Relaxed structures from a DFT study of the reaction TiCl4 → TiCl3* + Cl* (dissociative adsorption) on Ru(0001), with a quarter layer of O in hcp hollows (2×2)

They can include metastable forms and reference structures, such as a clean host or a free molecule. Learned potentials proposed many of the starting structures, and made any amorphous part.

A slab (Cl4O4Ru64Ti), relaxed in r2SCAN+rVV10 with the first 32 atoms held:
73
Lattice="10.788 0 0 -5.394 9.3427 0 0 0 25" pbc="T T F"
Ru 0 1.557 6
Ru 2.697 1.557 6
Ru 5.394 1.557 6
Ru 8.091 1.557 6
Ru -1.348 3.893 6
Ru 1.349 3.893 6
Ru 4.046 3.893 6
Ru 6.743 3.893 6
Ru -2.697 6.229 6
Ru 0 6.229 6
Ru 2.697 6.229 6
Ru 5.394 6.229 6
Ru -4.045 8.564 6
Ru -1.348 8.564 6
Ru 1.349 8.564 6
Ru 4.046 8.564 6
Ru 1.349 0.779 8.126
Ru 4.045 0.779 8.126
Ru 6.743 0.779 8.126
Ru 9.44 0.779 8.126
Ru 0 3.114 8.126
Ru 2.697 3.114 8.126
Ru 5.394 3.114 8.126
Ru 8.091 3.114 8.126
Ru -1.348 5.45 8.126
Ru 1.349 5.45 8.126
Ru 4.046 5.45 8.126
Ru 6.743 5.45 8.126
Ru -2.697 7.786 8.126
Ru 0 7.786 8.126
Ru 2.697 7.786 8.126
Ru 5.394 7.786 8.126
Ru -0.004 1.56 10.216
Ru 5.391 1.563 10.239
Ru 4.064 3.892 10.249
Ru -2.704 6.228 10.239
Ru 2.686 6.235 10.203
Ru 5.404 6.213 10.249
Ru 2.689 1.541 10.288
Ru 8.088 1.532 10.283
Ru -1.328 3.908 10.283
Ru 1.326 3.904 10.265
Ru 6.722 3.904 10.285
Ru -0.011 6.206 10.259
Ru -4.036 8.579 10.288
Ru -1.373 8.579 10.276
Ru 1.363 8.584 10.259
Ru 4.025 8.578 10.265
Ru 2.697 3.144 12.325
Ru 8.113 3.101 12.282
Ru 1.277 5.421 12.341
Ru 4.043 5.451 12.259
Ru 0.01 7.78 12.267
Ru 5.367 7.771 12.324
Ru 2.686 7.861 12.34
Ru 1.422 0.736 12.366
Ru 3.958 0.716 12.358
Ru 6.829 0.717 12.361
Ru 9.355 0.733 12.364
Ru -0.002 3.21 12.363
Ru 5.411 3.175 12.388
Ru -1.252 5.406 12.361
Ru 6.698 5.405 12.388
Ru -2.686 7.892 12.358
O 5.391 1.477 13.474
O -0.014 1.565 13.482
O -2.628 6.271 13.475
O 2.704 6.224 13.7
Cl 6.038 4.3 14.615
Cl 2.802 3.348 14.751
Cl 5.241 7.579 14.751
Ti 3.952 5.503 14.885
Cl 3.304 5.878 16.966

A slab (Cl4O4Ru64Ti), relaxed in r2SCAN+rVV10 with the first 32 atoms held:
73
Lattice="10.788 0 0 -5.394 9.3427 0 0 0 25" pbc="T T F"
Ru 0 1.557 6
Ru 2.697 1.557 6
Ru 5.394 1.557 6
Ru 8.091 1.557 6
Ru -1.348 3.893 6
Ru 1.348 3.893 6
Ru 4.045 3.893 6
Ru 6.743 3.893 6
Ru -2.697 6.228 6
Ru 0 6.228 6
Ru 2.697 6.228 6
Ru 5.394 6.228 6
Ru -4.045 8.564 6
Ru -1.348 8.564 6
Ru 1.348 8.564 6
Ru 4.045 8.564 6
Ru 1.348 0.779 8.126
Ru 4.045 0.779 8.126
Ru 6.743 0.779 8.126
Ru 9.44 0.779 8.126
Ru 0 3.114 8.126
Ru 2.697 3.114 8.126
Ru 5.394 3.114 8.126
Ru 8.091 3.114 8.126
Ru -1.348 5.45 8.126
Ru 1.348 5.45 8.126
Ru 4.045 5.45 8.126
Ru 6.743 5.45 8.126
Ru -2.697 7.786 8.126
Ru 0 7.786 8.126
Ru 2.697 7.786 8.126
Ru 5.394 7.786 8.126
Ru -0.001 1.56 10.241
Ru 5.387 1.559 10.239
Ru -2.7 6.222 10.203
Ru 2.693 6.231 10.218
Ru -4.04 8.586 10.248
Ru -1.36 8.586 10.249
Ru 2.694 1.537 10.285
Ru 8.088 1.533 10.277
Ru -1.328 3.9 10.261
Ru 1.324 3.909 10.283
Ru 4.065 3.909 10.283
Ru 6.716 3.9 10.261
Ru 0 6.209 10.265
Ru 5.389 6.209 10.265
Ru 1.363 8.57 10.287
Ru 4.025 8.571 10.287
Ru 2.693 3.143 12.281
Ru 8.086 3.131 12.268
Ru -1.289 5.408 12.342
Ru 6.679 5.408 12.342
Ru -2.7 7.79 12.259
Ru -0.03 7.779 12.324
Ru 5.416 7.779 12.323
Ru 6.838 0.739 12.358
Ru 9.34 0.741 12.359
Ru 1.408 0.767 12.386
Ru 3.983 0.768 12.388
Ru -0.013 3.228 12.361
Ru 5.401 3.227 12.362
Ru 1.266 5.406 12.364
Ru 4.125 5.406 12.362
Ru 2.695 7.876 12.366
O -0.071 1.602 13.473
O 5.461 1.602 13.475
O 2.695 6.22 13.482
O -2.7 6.244 13.7
Cl 2.695 0.745 14.615
Cl -0.257 7.763 14.751
Cl 5.648 7.755 14.751
Ti -2.698 7.683 14.887
Cl -2.698 6.943 16.972

A slab (Cl4O4Ru64Ti), relaxed in r2SCAN+rVV10 with the first 32 atoms held:
73
Lattice="10.788 0 0 -5.394 9.3427 0 0 0 25" pbc="T T F"
Ru 0 1.557 6
Ru 2.697 1.557 6
Ru 5.394 1.557 6
Ru 8.091 1.557 6
Ru -1.348 3.893 6
Ru 1.349 3.893 6
Ru 4.046 3.893 6
Ru 6.743 3.893 6
Ru -2.697 6.229 6
Ru 0 6.229 6
Ru 2.697 6.229 6
Ru 5.394 6.229 6
Ru -4.045 8.564 6
Ru -1.348 8.564 6
Ru 1.349 8.564 6
Ru 4.046 8.564 6
Ru 1.349 0.779 8.126
Ru 4.045 0.779 8.126
Ru 6.743 0.779 8.126
Ru 9.44 0.779 8.126
Ru 0 3.114 8.126
Ru 2.697 3.114 8.126
Ru 5.394 3.114 8.126
Ru 8.091 3.114 8.126
Ru -1.348 5.45 8.126
Ru 1.349 5.45 8.126
Ru 4.046 5.45 8.126
Ru 6.743 5.45 8.126
Ru -2.697 7.786 8.126
Ru 0 7.786 8.126
Ru 2.697 7.786 8.126
Ru 5.394 7.786 8.126
Ru 2.708 1.538 10.238
Ru -0.024 1.571 10.19
Ru 5.392 1.557 10.238
Ru -2.698 6.229 10.238
Ru 2.697 6.229 10.242
Ru -4.023 8.565 10.237
Ru 8.082 1.532 10.269
Ru -1.331 3.912 10.268
Ru 1.327 3.905 10.271
Ru 4.056 3.902 10.289
Ru 6.723 3.904 10.284
Ru 0 6.197 10.274
Ru 5.392 6.214 10.289
Ru -1.374 8.579 10.259
Ru 1.376 8.58 10.274
Ru 4.024 8.577 10.271
Ru 3.986 0.709 12.349
Ru 1.384 0.758 12.275
Ru 2.659 3.091 12.326
Ru 8.117 3.099 12.276
Ru -0.002 7.787 12.271
Ru 5.396 7.83 12.325
Ru -2.666 7.871 12.349
Ru 6.829 0.728 12.366
Ru 9.358 0.748 12.356
Ru -0.015 3.2 12.356
Ru 5.398 3.165 12.38
Ru -1.262 5.401 12.365
Ru 1.254 5.404 12.362
Ru 4.093 5.422 12.378
Ru 6.7 5.42 12.38
Ru 2.69 7.889 12.361
O 5.407 1.485 13.492
O -2.628 6.252 13.492
O 2.632 6.266 13.478
O 0.01 1.551 13.632
Cl 5.427 4.652 14.331
Ti 1.601 0.632 14.592
Cl 2.431 2.884 14.791
Cl 5.456 8.135 14.791
Cl -2.176 9.048 15.829

A slab (Cl4O4Ru64Ti), relaxed in r2SCAN+rVV10 with the first 32 atoms held:
73
Lattice="10.788 0 0 -5.394 9.3427 0 0 0 25" pbc="T T F"
Ru 0 1.557 6
Ru 2.697 1.557 6
Ru 5.394 1.557 6
Ru 8.091 1.557 6
Ru -1.348 3.893 6
Ru 1.349 3.893 6
Ru 4.046 3.893 6
Ru 6.743 3.893 6
Ru -2.697 6.229 6
Ru 0 6.229 6
Ru 2.697 6.229 6
Ru 5.394 6.229 6
Ru -4.045 8.564 6
Ru -1.348 8.564 6
Ru 1.349 8.564 6
Ru 4.046 8.564 6
Ru 1.349 0.779 8.126
Ru 4.045 0.779 8.126
Ru 6.743 0.779 8.126
Ru 9.44 0.779 8.126
Ru 0 3.114 8.126
Ru 2.697 3.114 8.126
Ru 5.394 3.114 8.126
Ru 8.091 3.114 8.126
Ru -1.348 5.45 8.126
Ru 1.349 5.45 8.126
Ru 4.046 5.45 8.126
Ru 6.743 5.45 8.126
Ru -2.697 7.786 8.126
Ru 0 7.786 8.126
Ru 2.697 7.786 8.126
Ru 5.394 7.786 8.126
Ru -0.007 1.568 10.241
Ru 5.389 1.565 10.246
Ru 6.719 3.898 10.223
Ru 0.011 6.216 10.22
Ru 2.697 6.219 10.223
Ru 5.383 6.222 10.246
Ru 2.692 1.537 10.275
Ru 8.094 1.537 10.282
Ru -1.332 3.903 10.266
Ru 1.322 3.903 10.274
Ru 4.066 3.895 10.277
Ru -2.702 6.223 10.275
Ru -4.049 8.578 10.253
Ru -1.353 8.574 10.252
Ru 1.361 8.574 10.286
Ru 4.026 8.573 10.283
Ru 2.698 3.131 12.276
Ru 8.069 3.159 12.293
Ru 4.106 5.415 12.339
Ru 6.69 5.426 12.325
Ru -0.017 7.745 12.281
Ru 5.407 7.746 12.277
Ru -2.725 7.823 12.285
Ru 1.389 0.749 12.366
Ru 3.984 0.738 12.366
Ru 6.828 0.728 12.365
Ru 9.353 0.734 12.368
Ru -0.001 3.2 12.358
Ru 5.381 3.206 12.387
Ru -1.297 5.443 12.398
Ru 1.296 5.381 12.358
Ru 2.704 7.883 12.368
O 5.426 1.54 13.477
O -0.054 1.576 13.486
O 2.721 6.243 13.489
O 6.961 4.002 13.901
Cl -2.715 9.279 14.297
Cl -0.435 6.508 14.439
Ti -2.51 4.937 14.725
Cl -1.391 3.451 15.907
Cl -3.642 6.384 15.965

A slab (Cl4O4Ru64Ti), relaxed in r2SCAN+rVV10 with the first 32 atoms held:
73
Lattice="10.788 0 0 -5.394 9.3427 0 0 0 25" pbc="T T F"
Ru 0 1.557 6
Ru 2.697 1.557 6
Ru 5.394 1.557 6
Ru 8.091 1.557 6
Ru -1.348 3.893 6
Ru 1.349 3.893 6
Ru 4.046 3.893 6
Ru 6.743 3.893 6
Ru -2.697 6.229 6
Ru 0 6.229 6
Ru 2.697 6.229 6
Ru 5.394 6.229 6
Ru -4.045 8.564 6
Ru -1.348 8.564 6
Ru 1.349 8.564 6
Ru 4.046 8.564 6
Ru 1.349 0.779 8.126
Ru 4.045 0.779 8.126
Ru 6.743 0.779 8.126
Ru 9.44 0.779 8.126
Ru 0 3.114 8.126
Ru 2.697 3.114 8.126
Ru 5.394 3.114 8.126
Ru 8.091 3.114 8.126
Ru -1.348 5.45 8.126
Ru 1.349 5.45 8.126
Ru 4.046 5.45 8.126
Ru 6.743 5.45 8.126
Ru -2.697 7.786 8.126
Ru 0 7.786 8.126
Ru 2.697 7.786 8.126
Ru 5.394 7.786 8.126
Ru -0.008 1.563 10.236
Ru 5.392 1.562 10.238
Ru -1.326 3.893 10.225
Ru 6.716 3.902 10.248
Ru -2.703 6.235 10.242
Ru 2.694 6.22 10.217
Ru 2.695 1.539 10.28
Ru 8.087 1.531 10.287
Ru 1.324 3.912 10.277
Ru 4.068 3.912 10.278
Ru 0.006 6.215 10.254
Ru 5.383 6.214 10.267
Ru -4.047 8.578 10.258
Ru -1.354 8.573 10.263
Ru 1.353 8.573 10.294
Ru 4.028 8.574 10.288
Ru 2.698 3.142 12.277
Ru 8.09 3.164 12.273
Ru -1.353 5.417 12.326
Ru 6.726 5.432 12.342
Ru -0.022 7.743 12.329
Ru -2.72 7.825 12.297
Ru 5.407 7.751 12.284
Ru 6.828 0.739 12.372
Ru 9.346 0.725 12.374
Ru 1.381 0.755 12.36
Ru 3.99 0.755 12.369
Ru 0.018 3.189 12.353
Ru 5.379 3.192 12.36
Ru 1.264 5.382 12.36
Ru 4.143 5.394 12.366
Ru 2.703 7.871 12.366
O -0.066 1.577 13.493
O 5.441 1.58 13.499
O 2.71 6.209 13.468
O -2.59 4.711 13.85
Cl -2.76 9.29 14.285
Cl 0.013 7.484 14.765
Ti -1.488 5.654 14.994
Cl -0.243 4.131 15.965
Cl -2.969 6.493 16.391

A slab (Cl4O4Ru64Ti), relaxed in r2SCAN+rVV10 with the first 32 atoms held:
73
Lattice="10.788 0 0 -5.394 9.3427 0 0 0 25" pbc="T T F"
Ru 0 1.557 6
Ru 2.697 1.557 6
Ru 5.394 1.557 6
Ru 8.091 1.557 6
Ru -1.348 3.893 6
Ru 1.348 3.893 6
Ru 4.045 3.893 6
Ru 6.743 3.893 6
Ru -2.697 6.228 6
Ru 0 6.228 6
Ru 2.697 6.228 6
Ru 5.394 6.228 6
Ru -4.045 8.564 6
Ru -1.348 8.564 6
Ru 1.348 8.564 6
Ru 4.045 8.564 6
Ru 1.348 0.779 8.126
Ru 4.045 0.779 8.126
Ru 6.743 0.779 8.126
Ru 9.44 0.779 8.126
Ru 0 3.114 8.126
Ru 2.697 3.114 8.126
Ru 5.394 3.114 8.126
Ru 8.091 3.114 8.126
Ru -1.348 5.45 8.126
Ru 1.348 5.45 8.126
Ru 4.045 5.45 8.126
Ru 6.743 5.45 8.126
Ru -2.697 7.786 8.126
Ru 0 7.786 8.126
Ru 2.697 7.786 8.126
Ru 5.394 7.786 8.126
Ru 8.068 1.545 10.24
Ru 0.014 1.568 10.249
Ru 5.393 1.564 10.247
Ru -2.698 6.228 10.233
Ru 1.347 8.573 10.249
Ru 4.029 8.555 10.224
Ru 2.698 1.551 10.268
Ru -1.329 3.91 10.269
Ru 1.332 3.904 10.256
Ru 4.054 3.903 10.267
Ru 6.724 3.908 10.285
Ru -0.014 6.214 10.258
Ru 2.696 6.229 10.259
Ru 5.394 6.222 10.261
Ru -4.04 8.565 10.274
Ru -1.365 8.573 10.281
Ru 9.402 0.758 12.246
Ru 6.801 0.727 12.344
Ru 8.106 3.116 12.318
Ru 0.008 3.185 12.345
Ru 2.678 3.184 12.287
Ru 4.074 5.41 12.307
Ru 1.329 5.455 12.302
Ru 0.036 7.732 12.281
Ru 2.661 7.803 12.303
Ru 5.344 7.779 12.331
Ru 1.399 0.771 12.361
Ru 4 0.766 12.372
Ru 5.382 3.229 12.356
Ru -1.242 5.396 12.361
Ru 6.658 5.404 12.352
Ru -2.692 7.846 12.378
O 5.422 1.612 13.467
O -2.683 6.166 13.463
O -0.081 1.565 13.748
O 8.124 0.002 13.901
Cl 2.793 0.01 14.335
Cl 8.22 2.933 14.748
Cl 5.197 7.954 14.749
Ti 9.431 0.802 14.906
Cl 9.505 0.82 17.117
